Relaxed point defects in Cd2Be3SSe4 (P21)

Each is one defect in a periodic cell, named by the atoms that it adds and removes. Nearby atoms may have rearranged, and its site needn't be the most stable one. Unless it was free, the lattice is the bulk crystal's, which may come from another functional.

One Cd vacancy (Be24Cd15S8Se32, net moment 1.6 μB), relaxed in r2SCAN+rVV10:
79
Lattice="-3.2619 6.3609 9.7441 3.2619 6.3609 -9.7441 -13.0265 12.7219 0.0116" pbc="T T T"
Cd -0.515 9.549 -8.717
Cd -7.036 15.875 -8.728
S -3.834 12.193 -6.842
S -10.333 18.574 -6.766
Be 0.577 6.365 -6.666
Be -5.926 12.706 -6.734
Se 0.426 8.586 -6.467
Se -6.086 14.936 -6.482
Be -2.709 12.687 -5.078
Be -9.157 19.051 -5.008
Se -2.607 8.59 -4.683
Be -0.544 9.5 -4.691
Se -9.102 14.959 -4.683
Be -7.028 15.852 -4.688
Se -3.644 11.764 -3.29
Se -10.153 18.124 -3.26
Be -3.896 9.521 -3.049
Cd -6.029 12.797 -2.973
Be -10.329 15.9 -3.033
S 0.599 2.668 -2.932
Cd 0.514 6.499 -2.932
S -5.901 8.957 -2.941
S 0.601 9.033 -2.939
S -5.929 15.326 -2.942
Se -2.63 8.964 -1.27
Be -0.471 3.2 -1.16
Be -6.916 9.491 -1.217
Be -0.465 9.54 -1.157
Se -9.125 15.332 -1.233
Be -6.937 15.921 -1.154
Cd -2.872 6.344 -1.148
Cd -9.038 19.082 -1.085
Cd -9.199 12.714 -0.994
Cd -2.715 12.738 -1.047
Se -6.668 18.094 -0.831
Se -0.402 5.398 -0.737
Se -6.798 11.712 -0.707
Se -0.301 11.74 -0.712
Se -6.195 8.525 0.689
Se -12.723 14.925 0.713
Se -6.178 14.909 0.701
Se -12.721 21.282 0.713
Cd -3.792 9.511 1.011
Cd -10.308 15.918 1.036
Be -6.041 6.307 1.089
Be -6.011 12.717 1.126
Be -12.568 19.087 1.112
Se -3.852 5.796 1.238
Be -12.574 12.733 1.169
Se -10.366 18.533 1.174
Se -10.404 12.132 1.308
Se -3.843 12.136 1.258
Cd -6.979 9.663 2.91
S -7.077 12.203 2.9
Cd -6.98 16.024 2.942
S -13.594 18.572 2.928
Be -2.66 6.37 3.035
Cd -13.486 16.036 2.974
Cd -13.499 22.401 2.958
Be -9.131 12.747 3.07
Se -2.841 8.598 3.278
Se -9.35 14.952 3.265
Se -10.412 18.114 4.646
Se -3.897 5.416 4.673
Se -10.311 11.757 4.701
Se -3.963 11.776 4.735
Be -6.048 12.693 4.702
Be -12.459 19.046 4.685
Se -5.871 8.6 5.043
Be -3.809 9.507 5.062
Se -12.352 14.952 5.07
Be -10.255 15.817 5.117
Se -7.208 11.781 6.395
Se -13.414 18.134 6.484
Be -7.139 9.559 6.66
Be -13.59 15.899 6.704
Cd -2.763 6.493 6.784
Se -5.907 8.997 8.463
Se -12.386 15.337 8.492
